Relaxed structures from a DFT study of CH3Cl adsorbed on Si/Ti-terminated C54-TiSi2(131) (axes a < b < c)

They can include metastable forms and reference structures, such as a clean host or a free molecule. Learned potentials proposed many of the starting structures, and made any amorphous part.

A slab (CClH3Si48Ti24), relaxed in rev-vdW-DF2 with the first 36 atoms held:
77
Lattice="11.2998 0 0 -0.3276 9.7828 0 0 0 25" pbc="T T F"
Ti 2.534 0.134 6.02
Si -0.004 1.211 6
Si 8.731 2.317 6.04
Ti 6.192 3.394 6.02
Si 3.653 4.472 6
Si 1.088 5.578 6.04
Ti 9.849 6.655 6.02
Si 7.311 7.733 6
Si 4.746 8.839 6.04
Si 6.667 0.95 6.575
Si 4.103 2.057 6.615
Ti 1.564 3.134 6.596
Si 10.325 4.211 6.575
Si 7.76 5.317 6.615
Ti 5.221 6.395 6.596
Si 2.682 7.472 6.575
Si 0.117 8.578 6.615
Ti 8.879 9.656 6.596
Si 4.083 0.167 8.302
Si 1.518 1.274 8.342
Ti 10.279 2.351 8.322
Si 7.74 3.428 8.302
Si 5.175 4.535 8.342
Ti 2.636 5.612 8.322
Si 0.098 6.689 8.302
Si 8.832 7.796 8.342
Ti 6.294 8.873 8.322
Si 8.189 1.013 8.918
Ti 5.651 2.09 8.898
Si 3.112 3.168 8.878
Si 0.547 4.274 8.918
Ti 9.308 5.351 8.898
Si 6.769 6.428 8.878
Si 4.204 7.535 8.918
Ti 1.666 8.612 8.898
Si 10.427 9.69 8.878
Si 0.514 2.391 10.627
Si 4.173 5.653 10.626
Si 7.829 8.912 10.623
Si 5.602 0.261 10.684
Ti 3.044 1.331 10.685
Si 9.26 3.518 10.681
Ti 6.706 4.591 10.675
Si 1.62 6.782 10.682
Ti 10.359 7.851 10.684
Ti 9.734 1.038 11.198
Si 7.228 2.15 11.193
Ti 2.087 4.303 11.201
Si 10.888 5.407 11.177
Ti 5.746 7.566 11.215
Si 3.245 8.671 11.182
Si 0.952 0 11.279
Si 4.614 3.264 11.287
Si 8.263 6.524 11.282
Ti 7.134 0.278 12.893
Si 4.684 1.289 12.907
Ti 10.788 3.545 12.891
Si 8.342 4.54 12.888
Ti 3.15 6.809 12.893
Si 0.698 7.808 12.91
Si 1.974 2.471 12.972
Si 5.639 5.722 12.954
Si 9.286 8.994 12.966
Ti 2.555 0.006 13.443
Ti 9.87 6.523 13.439
Si 11.259 1.051 13.488
Si 8.764 2.089 13.505
Ti 6.215 3.268 13.505
Si 3.596 4.316 13.468
Si 1.105 5.372 13.518
Si 7.285 7.569 13.501
Si 4.758 8.636 13.527
Cl 6.42 3.44 16.02
H 6.143 5.804 16.167
H 4.571 4.921 16.305
C 5.616 4.962 16.627
H 5.72 4.948 17.716

A slab (CClH3Si48Ti24), relaxed in rev-vdW-DF2 with the first 36 atoms held:
77
Lattice="11.2998 0 0 -0.3276 9.7828 0 0 0 25" pbc="T T F"
Ti 2.534 0.134 6.02
Si -0.004 1.211 6
Si 8.731 2.317 6.04
Ti 6.192 3.394 6.02
Si 3.653 4.472 6
Si 1.088 5.578 6.04
Ti 9.849 6.655 6.02
Si 7.311 7.733 6
Si 4.746 8.839 6.04
Si 6.667 0.95 6.575
Si 4.103 2.057 6.615
Ti 1.564 3.134 6.596
Si 10.325 4.211 6.575
Si 7.76 5.317 6.615
Ti 5.221 6.395 6.596
Si 2.682 7.472 6.575
Si 0.117 8.578 6.615
Ti 8.879 9.656 6.596
Si 4.083 0.167 8.302
Si 1.518 1.274 8.342
Ti 10.279 2.351 8.322
Si 7.74 3.428 8.302
Si 5.175 4.535 8.342
Ti 2.636 5.612 8.322
Si 0.098 6.689 8.302
Si 8.832 7.796 8.342
Ti 6.294 8.873 8.322
Si 8.189 1.013 8.918
Ti 5.651 2.09 8.898
Si 3.112 3.168 8.878
Si 0.547 4.274 8.918
Ti 9.308 5.351 8.898
Si 6.769 6.428 8.878
Si 4.204 7.535 8.918
Ti 1.666 8.612 8.898
Si 10.427 9.69 8.878
Si 0.514 2.391 10.624
Si 4.172 5.652 10.627
Si 7.831 8.914 10.626
Si 5.605 0.26 10.682
Ti 3.044 1.329 10.684
Si 9.259 3.522 10.685
Ti 6.702 4.592 10.685
Si 1.617 6.779 10.681
Ti 10.364 7.852 10.675
Ti 9.731 1.045 11.214
Si 7.23 2.149 11.181
Ti 2.092 4.299 11.198
Si 10.885 5.411 11.193
Ti 5.744 7.564 11.201
Si 3.246 8.668 11.177
Si 0.949 0.002 11.281
Si 4.609 3.261 11.279
Si 8.272 6.524 11.287
Ti 7.135 0.287 12.893
Si 4.683 1.286 12.91
Ti 10.791 3.539 12.893
Si 8.341 4.551 12.908
Ti 3.145 6.806 12.891
Si 0.699 7.802 12.888
Si 1.972 2.472 12.966
Si 5.632 5.733 12.973
Si 9.295 8.983 12.953
Ti 2.556 0.001 13.438
Ti 6.212 3.267 13.443
Si -0.03 1.047 13.5
Si 8.744 2.114 13.526
Si 3.617 4.313 13.488
Si 1.122 5.35 13.505
Ti 9.872 6.529 13.505
Si 7.253 7.578 13.468
Si 4.762 8.633 13.517
Cl 10.071 6.711 16.021
H 9.85 9.082 16.146
H 8.258 8.237 16.302
C 9.306 8.256 16.617
H 9.416 8.249 17.706

A slab (CClH3Si48Ti24), relaxed in rev-vdW-DF2 with the first 36 atoms held:
77
Lattice="11.2998 0 0 -0.3276 9.7828 0 0 0 25" pbc="T T F"
Ti 2.534 0.134 6.02
Si -0.004 1.211 6
Si 8.731 2.317 6.04
Ti 6.192 3.394 6.02
Si 3.653 4.472 6
Si 1.088 5.578 6.04
Ti 9.849 6.655 6.02
Si 7.311 7.733 6
Si 4.746 8.839 6.04
Si 6.667 0.95 6.575
Si 4.103 2.057 6.615
Ti 1.564 3.134 6.596
Si 10.325 4.211 6.575
Si 7.76 5.317 6.615
Ti 5.221 6.395 6.596
Si 2.682 7.472 6.575
Si 0.117 8.578 6.615
Ti 8.879 9.656 6.596
Si 4.083 0.167 8.302
Si 1.518 1.274 8.342
Ti 10.279 2.351 8.322
Si 7.74 3.428 8.302
Si 5.175 4.535 8.342
Ti 2.636 5.612 8.322
Si 0.098 6.689 8.302
Si 8.832 7.796 8.342
Ti 6.294 8.873 8.322
Si 8.189 1.013 8.918
Ti 5.651 2.09 8.898
Si 3.112 3.168 8.878
Si 0.547 4.274 8.918
Ti 9.308 5.351 8.898
Si 6.769 6.428 8.878
Si 4.204 7.535 8.918
Ti 1.666 8.612 8.898
Si 10.427 9.69 8.878
Si 0.514 2.388 10.621
Si 4.17 5.652 10.626
Si 7.831 8.915 10.633
Si 5.606 0.261 10.681
Ti 3.045 1.329 10.683
Si 9.258 3.522 10.685
Ti 6.701 4.594 10.688
Si 1.617 6.78 10.68
Ti 10.361 7.854 10.684
Ti 9.73 1.043 11.224
Si 7.23 2.15 11.18
Ti 2.092 4.298 11.195
Si 10.886 5.41 11.186
Ti 5.742 7.564 11.189
Si 3.246 8.669 11.177
Si 0.949 0.003 11.286
Si 4.607 3.262 11.278
Si 8.272 6.524 11.286
Ti 7.135 0.294 12.896
Si 4.684 1.284 12.905
Ti 10.794 3.538 12.884
Si 8.343 4.557 12.926
Ti 3.146 6.807 12.889
Si 0.702 7.801 12.889
Si 1.973 2.473 12.965
Si 5.635 5.741 12.975
Si 9.302 8.984 12.987
Ti 2.559 0 13.441
Ti 6.211 3.269 13.437
Si -0.022 1.054 13.506
Si 8.742 2.127 13.527
Si 3.619 4.314 13.485
Si 1.128 5.343 13.497
Ti 9.879 6.529 13.497
Si 7.238 7.592 13.459
Si 4.77 8.627 13.517
Cl 9.906 6.796 16.012
H 11.075 4.745 16.341
H 9.282 4.523 16.394
C 10.127 5.132 16.73
H 10.138 5.265 17.816

A slab (CClH3Si48Ti24), relaxed in rev-vdW-DF2 with the first 36 atoms held:
77
Lattice="11.2998 0 0 -0.3276 9.7828 0 0 0 25" pbc="T T F"
Ti 2.534 0.134 6.02
Si -0.004 1.211 6
Si 8.731 2.317 6.04
Ti 6.192 3.394 6.02
Si 3.653 4.472 6
Si 1.088 5.578 6.04
Ti 9.849 6.655 6.02
Si 7.311 7.733 6
Si 4.746 8.839 6.04
Si 6.667 0.95 6.575
Si 4.103 2.057 6.615
Ti 1.564 3.134 6.596
Si 10.325 4.211 6.575
Si 7.76 5.317 6.615
Ti 5.221 6.395 6.596
Si 2.682 7.472 6.575
Si 0.117 8.578 6.615
Ti 8.879 9.656 6.596
Si 4.083 0.167 8.302
Si 1.518 1.274 8.342
Ti 10.279 2.351 8.322
Si 7.74 3.428 8.302
Si 5.175 4.535 8.342
Ti 2.636 5.612 8.322
Si 0.098 6.689 8.302
Si 8.832 7.796 8.342
Ti 6.294 8.873 8.322
Si 8.189 1.013 8.918
Ti 5.651 2.09 8.898
Si 3.112 3.168 8.878
Si 0.547 4.274 8.918
Ti 9.308 5.351 8.898
Si 6.769 6.428 8.878
Si 4.204 7.535 8.918
Ti 1.666 8.612 8.898
Si 10.427 9.69 8.878
Si 0.516 2.392 10.626
Si 4.171 5.652 10.624
Si 7.829 8.914 10.627
Si 5.602 0.258 10.681
Ti 3.049 1.33 10.675
Si 9.262 3.521 10.682
Ti 6.702 4.59 10.684
Si 1.617 6.784 10.685
Ti 10.359 7.853 10.685
Ti 9.729 1.042 11.2
Si 7.231 2.147 11.177
Ti 2.089 4.306 11.214
Si 10.888 5.41 11.181
Ti 5.75 7.56 11.198
Si 3.243 8.672 11.193
Si 0.957 0.003 11.287
Si 4.606 3.263 11.281
Si 8.267 6.522 11.279
Ti 7.13 0.284 12.891
Si 4.685 1.28 12.888
Ti 10.792 3.548 12.893
Si 8.341 4.547 12.91
Ti 3.149 6.8 12.893
Si 0.699 7.812 12.908
Si 1.981 2.462 12.952
Si 5.629 5.733 12.966
Si 9.289 8.994 12.972
Ti 6.213 3.263 13.438
Ti 9.87 6.528 13.443
Ti 2.557 0.008 13.506
Si 11.238 1.056 13.468
Si 8.747 2.111 13.518
Si 3.628 4.309 13.5
Si 1.101 5.375 13.526
Si 7.274 7.574 13.488
Si 4.779 8.611 13.505
Cl 2.762 0.198 16.021
H 2.511 2.567 16.138
H 0.932 1.701 16.312
C 1.983 1.736 16.618
H 2.103 1.735 17.705

A slab (CClH3Si48Ti24), relaxed in rev-vdW-DF2 with the first 36 atoms held:
77
Lattice="11.2998 0 0 -0.3276 9.7828 0 0 0 25" pbc="T T F"
Ti 2.534 0.134 6.02
Si -0.004 1.211 6
Si 8.731 2.317 6.04
Ti 6.192 3.394 6.02
Si 3.653 4.472 6
Si 1.088 5.578 6.04
Ti 9.849 6.655 6.02
Si 7.311 7.733 6
Si 4.746 8.839 6.04
Si 6.667 0.95 6.575
Si 4.103 2.057 6.615
Ti 1.564 3.134 6.596
Si 10.325 4.211 6.575
Si 7.76 5.317 6.615
Ti 5.221 6.395 6.596
Si 2.682 7.472 6.575
Si 0.117 8.578 6.615
Ti 8.879 9.656 6.596
Si 4.083 0.167 8.302
Si 1.518 1.274 8.342
Ti 10.279 2.351 8.322
Si 7.74 3.428 8.302
Si 5.175 4.535 8.342
Ti 2.636 5.612 8.322
Si 0.098 6.689 8.302
Si 8.832 7.796 8.342
Ti 6.294 8.873 8.322
Si 8.189 1.013 8.918
Ti 5.651 2.09 8.898
Si 3.112 3.168 8.878
Si 0.547 4.274 8.918
Ti 9.308 5.351 8.898
Si 6.769 6.428 8.878
Si 4.204 7.535 8.918
Ti 1.666 8.612 8.898
Si 10.427 9.69 8.878
Si 0.514 2.388 10.621
Si 4.17 5.652 10.626
Si 7.831 8.915 10.633
Si 5.606 0.261 10.68
Ti 3.045 1.329 10.683
Si 9.258 3.522 10.685
Ti 6.701 4.594 10.688
Si 1.617 6.78 10.68
Ti 10.361 7.854 10.684
Ti 9.73 1.043 11.224
Si 7.23 2.15 11.18
Ti 2.092 4.298 11.195
Si 10.886 5.41 11.187
Ti 5.742 7.564 11.189
Si 3.246 8.669 11.177
Si 0.949 0.003 11.286
Si 4.608 3.262 11.278
Si 8.272 6.524 11.287
Ti 7.134 0.293 12.896
Si 4.684 1.284 12.905
Ti 10.794 3.537 12.884
Si 8.343 4.556 12.924
Ti 3.146 6.807 12.889
Si 0.702 7.8 12.889
Si 1.973 2.473 12.965
Si 5.636 5.742 12.976
Si 9.301 8.983 12.988
Ti 2.559 0 13.441
Ti 6.211 3.269 13.438
Si -0.022 1.053 13.506
Si 8.742 2.126 13.527
Si 3.62 4.313 13.485
Si 1.128 5.343 13.496
Ti 9.879 6.527 13.499
Si 7.239 7.592 13.46
Si 4.77 8.626 13.517
Cl 9.872 6.765 16.018
H 9.387 4.454 16.378
H -0.138 4.788 16.356
C 10.186 5.113 16.73
H 10.171 5.241 17.817
